Relaxed structures from a DFT study of Se on Mo's site in free-standing monolayer MoSSe (Janus 2H)

They can include metastable forms and reference structures, such as a clean host or a free molecule. Learned potentials proposed many of the starting structures, and made any amorphous part.

A slab (Mo35S36Se37, charge +2), relaxed in r2SCAN+rVV10:
108
Lattice="19.4219 0 0 -9.7109 16.8198 0 0 0 19" pbc="T T F"
Se 6.46 1.884 7.806
Se 9.704 1.882 7.792
Se 12.94 1.881 7.817
Se 1.63 4.723 7.849
Se 4.851 4.662 7.837
Se 8.084 4.68 7.804
Se 11.32 4.68 7.798
Se 14.556 4.671 7.822
Se -3.24 7.466 7.805
Se -0.002 7.474 7.818
Se 3.245 7.474 7.819
Se 6.474 7.472 7.807
Se 9.705 7.479 7.802
Se 12.939 7.473 7.799
Se -4.845 10.253 7.792
Se -1.61 10.264 7.788
Se 1.622 10.268 7.796
Se 4.853 10.264 7.807
Se 8.097 10.283 7.813
Se 11.325 10.28 7.803
Se -6.406 13.01 7.776
Se 6.418 13.048 7.814
Se -3.207 13.06 7.775
Se 0.009 13.073 7.782
Se 3.223 13.076 7.802
Se 9.7 13.122 7.843
Se -7.931 15.78 7.789
Se -4.821 15.87 7.789
Se -1.605 15.886 7.78
Se 1.614 15.89 7.791
Se 4.831 15.897 7.84
Se 3.205 1.845 7.906
Se 16.184 1.87 7.88
Se 0.077 1.957 7.939
Se -1.625 4.669 7.856
Se 7.992 15.792 7.913
Mo 6.508 0.003 9.484
Mo 9.71 0.004 9.479
Mo 12.911 0.006 9.511
Mo 4.865 2.797 9.54
Mo 8.09 2.806 9.493
Mo 11.313 2.814 9.494
Mo 14.534 2.817 9.535
Mo -0.006 5.633 9.538
Mo 3.25 5.629 9.535
Mo 6.476 5.613 9.509
Mo 9.706 5.611 9.494
Mo 12.931 5.613 9.5
Mo 16.167 5.621 9.52
Mo -1.623 8.412 9.498
Mo 1.621 8.416 9.505
Mo 4.862 8.407 9.506
Mo 8.089 8.411 9.5
Mo 11.327 8.413 9.495
Mo 14.564 8.4 9.495
Mo -3.222 11.199 9.479
Mo 0.004 11.208 9.482
Mo 3.229 11.205 9.495
Mo 6.462 11.195 9.509
Mo 9.72 11.218 9.504
Mo 12.964 11.181 9.496
Mo -7.964 13.984 9.468
Mo -4.81 13.984 9.474
Mo -1.603 14.008 9.473
Mo 1.607 14.016 9.486
Mo 4.817 14.007 9.516
Mo 16.088 0.002 9.594
Mo 1.644 2.933 9.606
Mo 17.762 2.86 9.604
Mo 7.981 13.928 9.567
Mo -6.36 16.746 9.574
Se 18.807 0.331 9.784
S 6.5 1.862 11.033
S 9.702 1.869 11.013
S 12.901 1.88 11.038
S 8.098 4.674 11.022
S 11.312 4.68 11.022
S 14.533 4.697 11.041
S -3.247 7.493 11.031
S -0.007 7.512 11.04
S 3.247 7.504 11.041
S 6.481 7.479 11.033
S 9.709 7.476 11.019
S 12.937 7.479 11.022
S -4.836 10.263 11.014
S -1.613 10.282 11.014
S 1.612 10.284 11.022
S 4.844 10.266 11.028
S 8.103 10.273 11.028
S 11.33 10.273 11.027
S -6.407 13.041 11.021
S -3.202 13.061 11.005
S -0.003 13.076 11.007
S 3.197 13.068 11.026
S 9.733 13.116 11.004
S -7.935 15.832 10.992
S -4.734 15.833 11.033
S -1.597 15.874 11.004
S 1.585 15.882 11.019
S 3.244 1.852 11.071
S 16.107 1.906 11.115
S -1.655 4.742 11.08
S 4.878 4.68 11.051
S 1.634 4.786 11.099
S 6.381 13.014 11.069
S 4.755 15.871 11.068
S 0.038 2.113 11.225
S 7.874 15.708 11.214

A slab (Mo35S36Se37, charge +2, net moment 2 μB), relaxed in r2SCAN+rVV10:
108
Lattice="19.4219 0 0 -9.7109 16.8198 0 0 0 19" pbc="T T F"
Se 6.474 1.888 7.808
Se 9.711 1.881 7.794
Se 12.949 1.878 7.819
Se -1.624 4.677 7.848
Se 1.63 4.721 7.847
Se 4.858 4.676 7.832
Se 8.089 4.681 7.806
Se 11.323 4.677 7.799
Se 14.56 4.668 7.819
Se -3.239 7.47 7.797
Se 0.001 7.479 7.813
Se 3.247 7.481 7.818
Se 6.476 7.475 7.815
Se 9.703 7.475 7.806
Se 12.938 7.47 7.793
Se -4.85 10.261 7.778
Se -1.61 10.271 7.78
Se 1.626 10.275 7.798
Se 4.856 10.269 7.817
Se 8.091 10.276 7.831
Se 11.314 10.271 7.807
Se -6.438 13.042 7.764
Se 6.438 13.049 7.846
Se -3.215 13.07 7.771
Se 0.011 13.08 7.78
Se 3.235 13.081 7.812
Se -7.925 15.789 7.797
Se -4.802 15.876 7.764
Se -1.6 15.892 7.779
Se 1.623 15.892 7.797
Se 4.849 15.89 7.848
Se 3.225 1.882 7.876
Se 16.193 1.865 7.888
Se 0.066 1.967 7.94
Se 9.695 13.087 7.875
Se 8.041 15.78 7.938
Mo 6.504 0.001 9.482
Mo 9.713 0.006 9.482
Mo 12.924 0.006 9.515
Mo 4.872 2.807 9.529
Mo 8.098 2.808 9.495
Mo 11.32 2.812 9.496
Mo 14.54 2.82 9.537
Mo -0.008 5.638 9.533
Mo 3.253 5.636 9.531
Mo 6.48 5.612 9.512
Mo 9.71 5.608 9.497
Mo 12.937 5.612 9.496
Mo 16.169 5.626 9.515
Mo -1.624 8.419 9.49
Mo 1.62 8.42 9.503
Mo 4.859 8.409 9.512
Mo 8.092 8.403 9.512
Mo 11.329 8.405 9.495
Mo 14.563 8.406 9.482
Mo -6.459 11.189 9.482
Mo -3.229 11.204 9.468
Mo 0 11.214 9.478
Mo 3.23 11.208 9.503
Mo 6.457 11.187 9.53
Mo 9.717 11.199 9.528
Mo -8 13.942 9.515
Mo -4.827 14.001 9.469
Mo -1.606 14.016 9.468
Mo 1.609 14.018 9.489
Mo 4.825 14.009 9.533
Mo -6.362 16.778 9.516
Mo -1.655 2.882 9.605
Mo 1.661 2.924 9.603
Mo 8.01 13.921 9.602
Mo 6.388 16.814 9.604
Se 18.781 0.371 9.81
S -8.042 15.857 10.863
S 6.503 1.862 11.028
S 9.708 1.869 11.016
S 12.91 1.881 11.04
S 4.878 4.682 11.049
S 8.102 4.672 11.026
S 11.321 4.678 11.022
S 14.538 4.7 11.04
S -3.249 7.502 11.021
S -0.01 7.518 11.035
S 3.242 7.504 11.043
S 6.479 7.474 11.039
S 9.717 7.469 11.026
S 12.947 7.479 11.016
S -4.84 10.27 11.004
S -1.62 10.288 11.005
S 1.606 10.287 11.021
S 4.834 10.261 11.042
S 8.096 10.256 11.048
S 11.351 10.259 11.027
S -6.399 13.034 11.025
S -3.212 13.068 10.99
S -0.008 13.08 11.005
S 3.197 13.071 11.034
S -4.775 15.846 11.025
S -1.602 15.878 11.004
S 1.591 15.884 11.021
S 3.263 1.855 11.057
S 16.114 1.91 11.116
S -1.655 4.76 11.081
S 1.637 4.784 11.09
S 6.387 13.011 11.089
S 9.736 13.068 11.056
S 4.763 15.875 11.081
S 0.042 2.131 11.236
S 7.889 15.719 11.235

A slab (Mo35S36Se37, charge +2, net moment 4 μB), relaxed in r2SCAN+rVV10:
108
Lattice="19.4219 0 0 -9.7109 16.8198 0 0 0 19" pbc="T T F"
Se 6.471 1.879 7.809
Se 9.708 1.877 7.796
Se 12.949 1.875 7.812
Se -1.624 4.678 7.838
Se 1.623 4.707 7.831
Se 4.851 4.673 7.825
Se 8.086 4.679 7.808
Se 11.324 4.675 7.8
Se 14.561 4.668 7.812
Se -3.238 7.471 7.796
Se -0.001 7.478 7.808
Se 3.242 7.479 7.815
Se 6.474 7.475 7.815
Se 9.702 7.477 7.808
Se 12.94 7.473 7.796
Se -4.853 10.265 7.785
Se -1.612 10.273 7.786
Se 1.624 10.275 7.799
Se 4.854 10.272 7.815
Se 8.089 10.281 7.825
Se 11.319 10.276 7.809
Se -6.445 13.057 7.777
Se -3.218 13.071 7.781
Se 0.008 13.078 7.786
Se 3.233 13.08 7.807
Se 6.446 13.06 7.83
Se -4.82 15.872 7.777
Se -1.606 15.889 7.785
Se 1.621 15.888 7.796
Se 4.848 15.887 7.837
Se 3.225 1.871 7.866
Se 16.196 1.862 7.867
Se 0.047 1.964 7.868
Se 9.702 13.09 7.865
Se -8.001 15.832 7.86
Se 8.033 15.797 7.867
Mo 9.715 0.002 9.485
Mo 12.926 0.005 9.508
Mo 4.87 2.806 9.522
Mo 8.095 2.808 9.497
Mo 11.32 2.807 9.495
Mo 14.547 2.814 9.523
Mo -0.005 5.634 9.522
Mo 3.242 5.631 9.523
Mo 6.47 5.608 9.51
Mo 9.712 5.606 9.498
Mo 12.939 5.612 9.495
Mo 16.168 5.622 9.509
Mo -1.623 8.418 9.49
Mo 1.615 8.416 9.501
Mo 4.858 8.408 9.51
Mo 8.089 8.412 9.51
Mo 11.325 8.404 9.497
Mo 14.566 8.404 9.486
Mo -6.458 11.199 9.487
Mo -3.232 11.202 9.476
Mo 0.003 11.211 9.483
Mo 3.23 11.212 9.5
Mo 6.454 11.195 9.522
Mo 9.715 11.198 9.522
Mo -8.014 13.942 9.525
Mo -4.827 13.999 9.48
Mo -1.607 14.017 9.476
Mo 1.608 14.015 9.49
Mo 4.828 14.007 9.521
Mo -6.371 16.788 9.525
Mo -3.217 16.812 9.487
Mo -1.646 2.87 9.577
Mo 1.651 2.907 9.577
Mo 8.018 13.935 9.576
Mo 6.402 16.81 9.576
Se 18.816 0.35 9.799
S 3.256 1.855 11.042
S 6.494 1.86 11.02
S 9.709 1.867 11.011
S 12.92 1.877 11.029
S 4.865 4.679 11.038
S 8.096 4.672 11.018
S 11.324 4.675 11.015
S 14.544 4.691 11.03
S -3.245 7.494 11.016
S -0.01 7.507 11.028
S 3.236 7.498 11.032
S 6.474 7.475 11.028
S 9.712 7.471 11.018
S 12.948 7.477 11.011
S -4.843 10.269 11.003
S -1.618 10.284 11.004
S 1.609 10.284 11.017
S 4.835 10.267 11.032
S 8.09 10.267 11.038
S 11.346 10.265 11.02
S -6.406 13.042 11.032
S -3.213 13.067 10.996
S -0.005 13.078 11.004
S 3.204 13.074 11.027
S 9.732 13.071 11.042
S -7.993 15.828 10.969
S -4.787 15.845 11.032
S -1.604 15.878 11.003
S 1.598 15.882 11.016
S 16.127 1.901 11.088
S -1.648 4.743 11.061
S 1.627 4.761 11.078
S 6.401 13.029 11.077
S 4.778 15.874 11.06
S 0.028 2.102 11.223
S 7.903 15.743 11.223

A slab (Mo35S36Se37), relaxed in r2SCAN+rVV10:
108
Lattice="19.4219 0 0 -9.7109 16.8198 0 0 0 19" pbc="T T F"
Se 9.716 1.874 7.838
Se 12.952 1.87 7.844
Se 8.099 4.676 7.84
Se 11.333 4.674 7.839
Se 14.566 4.668 7.85
Se -3.243 7.488 7.833
Se 0.003 7.493 7.835
Se 3.243 7.482 7.836
Se 6.481 7.477 7.839
Se 9.714 7.477 7.84
Se 12.945 7.473 7.839
Se -4.847 10.266 7.833
Se -1.617 10.279 7.828
Se 1.615 10.279 7.826
Se 4.847 10.27 7.829
Se 8.095 10.281 7.845
Se -3.22 13.074 7.835
Se -0.002 13.078 7.826
Se 3.219 13.071 7.826
Se 6.443 13.054 7.841
Se -1.61 15.886 7.835
Se 1.607 15.882 7.828
Se 4.816 15.871 7.84
Se 3.234 1.866 7.888
Se 6.479 1.875 7.85
Se 16.199 1.852 7.889
Se -0.042 2.018 7.881
Se -1.631 4.729 7.852
Se 1.633 4.707 7.855
Se 4.864 4.673 7.851
Se 11.326 10.279 7.85
Se -6.431 13.042 7.852
Se 9.704 13.1 7.89
Se -7.984 15.773 7.883
Se 8 15.831 7.858
Se -4.818 15.879 7.854
Mo 6.502 -0.001 9.541
Mo 9.711 -0.001 9.526
Mo 8.102 2.808 9.533
Mo 11.331 2.806 9.53
Mo 14.561 2.8 9.547
Mo -3.25 5.644 9.539
Mo 0.007 5.649 9.542
Mo 3.251 5.631 9.542
Mo 6.483 5.612 9.533
Mo 9.715 5.609 9.53
Mo 12.947 5.609 9.532
Mo -4.853 8.411 9.529
Mo -1.62 8.421 9.525
Mo 1.621 8.422 9.526
Mo 4.855 8.41 9.527
Mo 8.097 8.409 9.532
Mo 11.331 8.407 9.533
Mo -6.447 11.183 9.539
Mo -3.228 11.205 9.525
Mo -0.002 11.212 9.52
Mo 3.225 11.206 9.521
Mo 6.45 11.185 9.533
Mo 9.707 11.209 9.548
Mo -4.815 14.001 9.542
Mo -1.607 14.012 9.525
Mo 1.606 14.009 9.52
Mo 4.815 13.993 9.526
Mo 3.201 16.813 9.531
Mo 4.875 2.814 9.553
Mo -1.663 2.909 9.584
Mo 1.633 2.9 9.585
Mo -8.024 13.924 9.585
Mo 8.02 13.995 9.556
Mo -6.381 16.783 9.585
Mo 6.419 16.766 9.555
Se 0.631 0.363 9.665
S 1.612 10.284 11.049
S 0.001 13.074 11.048
S 7.992 15.828 11.023
S 3.273 1.889 11.095
S 6.499 1.875 11.064
S 9.718 1.869 11.052
S 12.936 1.865 11.058
S 16.177 1.859 11.066
S 4.874 4.689 11.065
S 8.102 4.677 11.055
S 11.33 4.674 11.054
S 14.56 4.681 11.059
S -1.638 4.77 11.081
S 1.639 4.752 11.089
S -3.241 7.501 11.059
S 0.002 7.512 11.059
S 3.242 7.498 11.057
S 6.478 7.481 11.053
S 9.714 7.474 11.055
S 12.949 7.475 11.054
S -4.835 10.261 11.059
S -1.613 10.282 11.05
S 4.835 10.268 11.054
S 8.083 10.27 11.059
S 11.335 10.267 11.06
S -6.399 13.016 11.081
S 6.413 13.034 11.063
S -3.204 13.065 11.058
S 3.208 13.065 11.052
S 9.699 13.079 11.067
S -4.774 15.862 11.088
S -1.596 15.878 11.056
S 1.599 15.873 11.053
S 4.783 15.857 11.062
S -0.049 2.1 11.174
S -7.916 15.727 11.174

A slab (Mo35S36Se37, net moment 2 μB), relaxed in r2SCAN+rVV10:
108
Lattice="19.4219 0 0 -9.7109 16.8198 0 0 0 19" pbc="T T F"
Se 6.481 1.876 7.832
Se 9.719 1.875 7.82
Se 12.96 1.871 7.829
Se -0.033 1.985 7.847
Se -1.621 4.719 7.831
Se 1.629 4.689 7.848
Se 4.865 4.674 7.831
Se 8.103 4.678 7.821
Se 11.339 4.675 7.825
Se 14.575 4.664 7.838
Se -3.241 7.482 7.825
Se 0.002 7.488 7.821
Se 3.241 7.477 7.818
Se 6.484 7.479 7.82
Se 9.719 7.481 7.824
Se 12.95 7.476 7.827
Se -4.852 10.271 7.825
Se -1.621 10.277 7.814
Se 1.612 10.275 7.809
Se 4.848 10.268 7.812
Se 8.1 10.287 7.829
Se 11.327 10.288 7.838
Se -6.435 13.055 7.831
Se -3.225 13.078 7.822
Se -0.006 13.078 7.81
Se 3.214 13.069 7.808
Se 6.438 13.055 7.823
Se 7.972 15.815 7.821
Se -4.834 15.885 7.848
Se -1.614 15.888 7.818
Se 1.606 15.884 7.813
Se 4.814 15.867 7.823
Se 16.214 1.84 7.883
Se 3.235 1.867 7.868
Se 9.701 13.12 7.884
Se -8.008 15.797 7.85
Mo 6.5 0.003 9.524
Mo 9.709 0.001 9.509
Mo 4.876 2.815 9.535
Mo 8.105 2.81 9.514
Mo 11.335 2.806 9.514
Mo 14.567 2.8 9.534
Mo -3.24 5.632 9.529
Mo 0.006 5.642 9.529
Mo 3.253 5.627 9.524
Mo 6.487 5.613 9.514
Mo 9.719 5.61 9.513
Mo 12.953 5.609 9.52
Mo -4.853 8.411 9.518
Mo -1.618 8.419 9.513
Mo 1.621 8.418 9.509
Mo 4.855 8.407 9.508
Mo 8.098 8.412 9.514
Mo 11.335 8.411 9.52
Mo -6.453 11.197 9.53
Mo -3.228 11.208 9.513
Mo -0.004 11.211 9.503
Mo 3.222 11.203 9.503
Mo 6.452 11.186 9.515
Mo 9.709 11.213 9.535
Mo -4.822 14.004 9.529
Mo -1.61 14.014 9.509
Mo 1.603 14.009 9.503
Mo 4.81 13.99 9.509
Mo 7.999 13.986 9.548
Mo 3.204 16.813 9.516
Mo 6.402 16.753 9.546
Mo -1.639 2.923 9.572
Mo 1.645 2.869 9.571
Mo -7.999 13.936 9.573
Mo -6.401 16.809 9.571
Se 0.57 0.328 9.709
S 16.191 1.844 11.044
S 6.501 1.878 11.046
S 9.719 1.871 11.034
S 12.941 1.865 11.044
S 4.877 4.691 11.046
S 8.105 4.679 11.037
S 11.333 4.674 11.038
S 14.565 4.677 11.049
S -3.238 7.497 11.045
S 0.006 7.509 11.044
S 3.242 7.494 11.039
S 6.479 7.481 11.034
S 9.715 7.476 11.038
S 12.951 7.476 11.042
S -4.837 10.266 11.046
S -1.613 10.282 11.037
S 1.611 10.281 11.031
S 4.835 10.265 11.034
S 8.086 10.273 11.044
S 11.333 10.273 11.049
S 6.403 13.031 11.05
S -3.205 13.07 11.044
S -0.002 13.075 11.031
S 3.202 13.062 11.034
S 9.692 13.097 11.045
S 4.778 15.849 11.05
S -1.6 15.881 11.039
S 1.597 15.874 11.035
S 3.283 1.895 11.087
S 1.641 4.737 11.065
S -1.625 4.766 11.085
S -6.396 13.028 11.086
S 7.948 15.8 11.072
S -4.787 15.872 11.066
S -0.03 2.083 11.192
S -7.921 15.751 11.191

A slab (Mo35S36Se37, charge +1, net moment 1 μB), relaxed in r2SCAN+rVV10:
108
Lattice="19.4219 0 0 -9.7109 16.8198 0 0 0 19" pbc="T T F"
Se 6.485 1.879 7.839
Se 9.72 1.877 7.826
Se 12.957 1.872 7.834
Se -1.627 4.732 7.843
Se 4.87 4.676 7.839
Se 8.104 4.678 7.826
Se 11.337 4.676 7.829
Se 14.568 4.664 7.844
Se -3.244 7.485 7.828
Se 0.004 7.489 7.828
Se 3.244 7.479 7.824
Se 6.485 7.478 7.826
Se 9.718 7.479 7.829
Se 12.947 7.474 7.829
Se -4.851 10.267 7.828
Se -1.62 10.278 7.819
Se 1.612 10.276 7.815
Se 4.847 10.266 7.818
Se 8.099 10.283 7.834
Se 11.324 10.282 7.843
Se -6.427 13.044 7.843
Se 6.432 13.044 7.826
Se -3.223 13.078 7.828
Se -0.006 13.079 7.815
Se 3.212 13.068 7.812
Se 7.959 15.807 7.831
Se -1.612 15.89 7.824
Se 1.604 15.885 7.818
Se 4.803 15.868 7.826
Se 16.213 1.849 7.893
Se 3.244 1.872 7.878
Se -0.043 2.007 7.892
Se 1.636 4.695 7.853
Se 9.708 13.113 7.891
Se -7.993 15.778 7.893
Se -4.825 15.888 7.853
Mo 6.504 0.005 9.533
Mo 9.71 0.003 9.516
Mo 4.883 2.819 9.546
Mo 8.108 2.813 9.522
Mo 11.335 2.807 9.521
Mo 14.564 2.798 9.543
Mo -3.248 5.636 9.535
Mo 0.009 5.643 9.537
Mo 3.256 5.629 9.533
Mo 6.49 5.615 9.522
Mo 9.718 5.61 9.52
Mo 12.949 5.61 9.525
Mo -4.856 8.409 9.523
Mo -1.62 8.419 9.518
Mo 1.623 8.418 9.516
Mo 4.857 8.407 9.516
Mo 8.099 8.411 9.521
Mo 11.334 8.408 9.525
Mo -6.454 11.188 9.535
Mo -3.229 11.207 9.518
Mo -0.004 11.211 9.509
Mo 3.223 11.203 9.51
Mo 6.454 11.182 9.523
Mo 9.706 11.211 9.542
Mo -4.82 14.006 9.537
Mo -1.609 14.016 9.516
Mo 1.603 14.009 9.51
Mo 4.809 13.989 9.513
Mo 3.201 16.818 9.523
Mo -1.644 2.927 9.588
Mo 1.656 2.881 9.587
Mo -7.999 13.929 9.588
Mo 7.991 13.986 9.552
Mo 6.398 16.745 9.553
Mo -6.385 16.812 9.587
Se 0.604 0.346 9.693
S 9.721 1.872 11.043
S 8.107 4.68 11.046
S 11.331 4.675 11.046
S 3.245 7.496 11.048
S 6.482 7.481 11.043
S 9.715 7.474 11.046
S 12.948 7.475 11.05
S -1.613 10.282 11.043
S 1.612 10.282 11.038
S 4.835 10.264 11.042
S -0.001 13.075 11.038
S 3.203 13.062 11.041
S 7.964 15.811 11.034
S -1.596 15.882 11.048
S 1.596 15.875 11.042
S 3.293 1.9 11.104
S 6.508 1.881 11.056
S 12.937 1.867 11.054
S 16.191 1.855 11.057
S 1.648 4.746 11.08
S 4.883 4.695 11.057
S 14.558 4.678 11.056
S -1.632 4.778 11.086
S -3.242 7.499 11.052
S 0.005 7.51 11.051
S -4.837 10.262 11.052
S 8.086 10.269 11.054
S 11.331 10.267 11.056
S -6.389 13.016 11.087
S 6.4 13.026 11.057
S -3.204 13.069 11.051
S 9.701 13.091 11.057
S 4.769 15.849 11.057
S -4.775 15.873 11.081
S -0.04 2.104 11.187
S -7.906 15.731 11.188

A slab (Mo35S36Se37, charge +1, net moment 3 μB), relaxed in r2SCAN+rVV10:
108
Lattice="19.4219 0 0 -9.7109 16.8198 0 0 0 19" pbc="T T F"
Se 6.473 1.874 7.81
Se 9.713 1.877 7.789
Se 12.952 1.881 7.803
Se -1.623 4.707 7.831
Se 1.623 4.676 7.839
Se 4.86 4.668 7.81
Se 8.1 4.676 7.793
Se 11.336 4.678 7.8
Se 14.569 4.675 7.822
Se -3.242 7.478 7.812
Se -0.001 7.479 7.805
Se 3.239 7.471 7.792
Se 6.483 7.472 7.79
Se 9.72 7.477 7.8
Se 12.949 7.476 7.809
Se -4.855 10.272 7.812
Se -1.624 10.275 7.794
Se 1.612 10.272 7.779
Se 4.853 10.266 7.778
Se 8.105 10.276 7.803
Se 11.334 10.279 7.822
Se -6.446 13.059 7.832
Se -3.234 13.079 7.805
Se -0.008 13.078 7.779
Se 3.22 13.072 7.774
Se 6.446 13.057 7.773
Se -4.848 15.886 7.839
Se -1.62 15.888 7.792
Se 1.606 15.889 7.778
Se 4.82 15.873 7.773
Se 3.225 1.861 7.87
Se 16.196 1.871 7.865
Se -0.049 1.962 7.874
Se 9.719 13.09 7.866
Se -8.035 15.795 7.874
Se 8.001 15.832 7.853
Mo 6.499 0.004 9.506
Mo 9.711 0.003 9.478
Mo 4.878 2.816 9.522
Mo 8.102 2.809 9.488
Mo 11.326 2.806 9.488
Mo 14.553 2.809 9.518
Mo -3.244 5.63 9.521
Mo 0.007 5.636 9.521
Mo 3.253 5.625 9.506
Mo 6.484 5.611 9.489
Mo 9.714 5.608 9.489
Mo 12.947 5.61 9.503
Mo -4.855 8.41 9.505
Mo -1.618 8.418 9.496
Mo 1.623 8.417 9.485
Mo 4.859 8.407 9.478
Mo 8.093 8.405 9.488
Mo 11.333 8.406 9.503
Mo -6.457 11.194 9.521
Mo -3.229 11.209 9.496
Mo 0 11.213 9.476
Mo 3.229 11.204 9.468
Mo 6.458 11.195 9.48
Mo 9.709 11.198 9.518
Mo 8.011 13.945 9.522
Mo -4.826 14.007 9.521
Mo -1.609 14.016 9.485
Mo 1.607 14.014 9.468
Mo 4.828 14 9.475
Mo 3.214 16.815 9.48
Mo 6.371 16.784 9.522
Mo -1.655 2.91 9.578
Mo 1.646 2.869 9.579
Mo -8.018 13.931 9.578
Mo -6.401 16.81 9.579
Se 0.604 0.348 9.81
S 6.507 1.878 11.028
S 9.714 1.868 11.009
S 12.926 1.861 11.018
S 16.16 1.855 11.042
S 4.881 4.695 11.028
S 8.101 4.677 11.013
S 11.324 4.671 11.016
S 14.552 4.681 11.038
S -3.238 7.499 11.033
S 0.009 7.512 11.027
S 3.247 7.498 11.014
S 6.476 7.478 11.009
S 9.708 7.47 11.017
S 12.947 7.474 11.028
S -4.835 10.265 11.033
S -1.606 10.285 11.016
S 1.619 10.285 11.001
S 4.841 10.269 11
S 8.075 10.263 11.019
S 11.331 10.261 11.038
S 6.403 13.038 11.029
S -3.2 13.071 11.027
S 0.007 13.078 11.001
S 3.212 13.067 10.993
S 9.686 13.067 11.043
S 4.782 15.845 11.029
S 7.991 15.827 10.971
S -1.593 15.882 11.014
S 1.604 15.877 11
S 3.298 1.903 11.09
S 1.649 4.747 11.061
S -1.629 4.765 11.078
S -6.399 13.026 11.078
S -4.774 15.874 11.061
S -0.029 2.105 11.227
S -7.902 15.742 11.226

A slab (Mo35S36Se37, charge +1, net moment 1 μB), relaxed in HSE06:
108
Lattice="19.289 0 0 -9.6445 16.7047 0 0 0 19" pbc="T T F"
Se 6.437 1.864 7.843
Se 9.652 1.863 7.824
Se 12.868 1.859 7.833
Se 4.834 4.641 7.844
Se 8.047 4.645 7.826
Se 11.259 4.643 7.828
Se 14.47 4.632 7.847
Se -3.222 7.432 7.831
Se 0.003 7.434 7.831
Se 3.22 7.424 7.824
Se 6.44 7.425 7.824
Se 9.652 7.427 7.828
Se 12.858 7.422 7.831
Se -4.819 10.197 7.831
Se -1.611 10.206 7.819
Se 1.6 10.202 7.812
Se 4.814 10.193 7.815
Se 8.044 10.211 7.833
Se 11.248 10.212 7.847
Se -3.205 12.99 7.831
Se -0.008 12.988 7.812
Se 3.188 12.976 7.806
Se 6.388 12.953 7.821
Se 7.895 15.691 7.816
Se -1.605 15.78 7.824
Se 1.591 15.776 7.814
Se 4.77 15.758 7.821
Se 16.106 1.84 7.899
Se 3.217 1.858 7.893
Se -0.045 1.981 7.924
Se -1.615 4.698 7.852
Se 1.622 4.656 7.863
Se -6.385 12.957 7.851
Se 9.646 13.022 7.896
Se -7.953 15.677 7.925
Se -4.801 15.781 7.863
Mo 6.458 0.003 9.529
Mo 9.642 0.001 9.505
Mo 4.85 2.799 9.545
Mo 8.052 2.792 9.514
Mo 11.257 2.787 9.512
Mo 14.461 2.778 9.537
Mo -3.225 5.599 9.532
Mo 0.008 5.604 9.537
Mo 3.233 5.59 9.529
Mo 6.445 5.575 9.514
Mo 9.651 5.57 9.511
Mo 12.86 5.571 9.518
Mo 4.823 8.348 9.506
Mo 11.255 8.349 9.518
Mo -4.823 8.351 9.517
Mo -1.609 8.362 9.512
Mo 1.612 8.36 9.508
Mo 8.043 8.352 9.512
Mo -6.408 11.112 9.531
Mo -3.207 11.13 9.512
Mo -0.004 11.134 9.499
Mo 3.2 11.125 9.497
Mo 6.408 11.104 9.512
Mo 9.637 11.131 9.536
Mo -4.788 13.909 9.537
Mo -1.598 13.919 9.508
Mo 1.591 13.912 9.497
Mo 4.774 13.891 9.499
Mo 7.933 13.882 9.539
Mo 6.348 16.629 9.542
Mo 3.177 16.701 9.512
Mo -1.632 2.912 9.593
Mo 1.648 2.863 9.597
Mo -7.941 13.832 9.592
Mo -6.341 16.7 9.597
Se 0.6 0.346 9.732
S 16.076 1.84 11.046
S 6.467 1.867 11.045
S 9.654 1.857 11.026
S 12.845 1.851 11.038
S 8.052 4.647 11.03
S 11.252 4.642 11.03
S 14.456 4.645 11.044
S 4.851 4.665 11.045
S 3.223 7.447 11.033
S 6.437 7.43 11.026
S 9.647 7.421 11.03
S 12.859 7.423 11.035
S -3.22 7.451 11.04
S 0.006 7.462 11.039
S -4.802 10.19 11.04
S -1.601 10.212 11.028
S 1.601 10.212 11.021
S 4.8 10.193 11.024
S 8.026 10.195 11.038
S 11.252 10.194 11.043
S 6.352 12.935 11.039
S -3.179 12.978 11.039
S 0.001 12.984 11.021
S 3.18 12.971 11.021
S 9.63 12.997 11.045
S 4.734 15.735 11.039
S 7.919 15.707 10.993
S -1.583 15.771 11.033
S 1.584 15.764 11.023
S 3.278 1.892 11.105
S 1.639 4.721 11.076
S -1.624 4.752 11.083
S -6.342 12.922 11.082
S -4.737 15.762 11.076
S -0.038 2.104 11.194
S -7.845 15.621 11.189
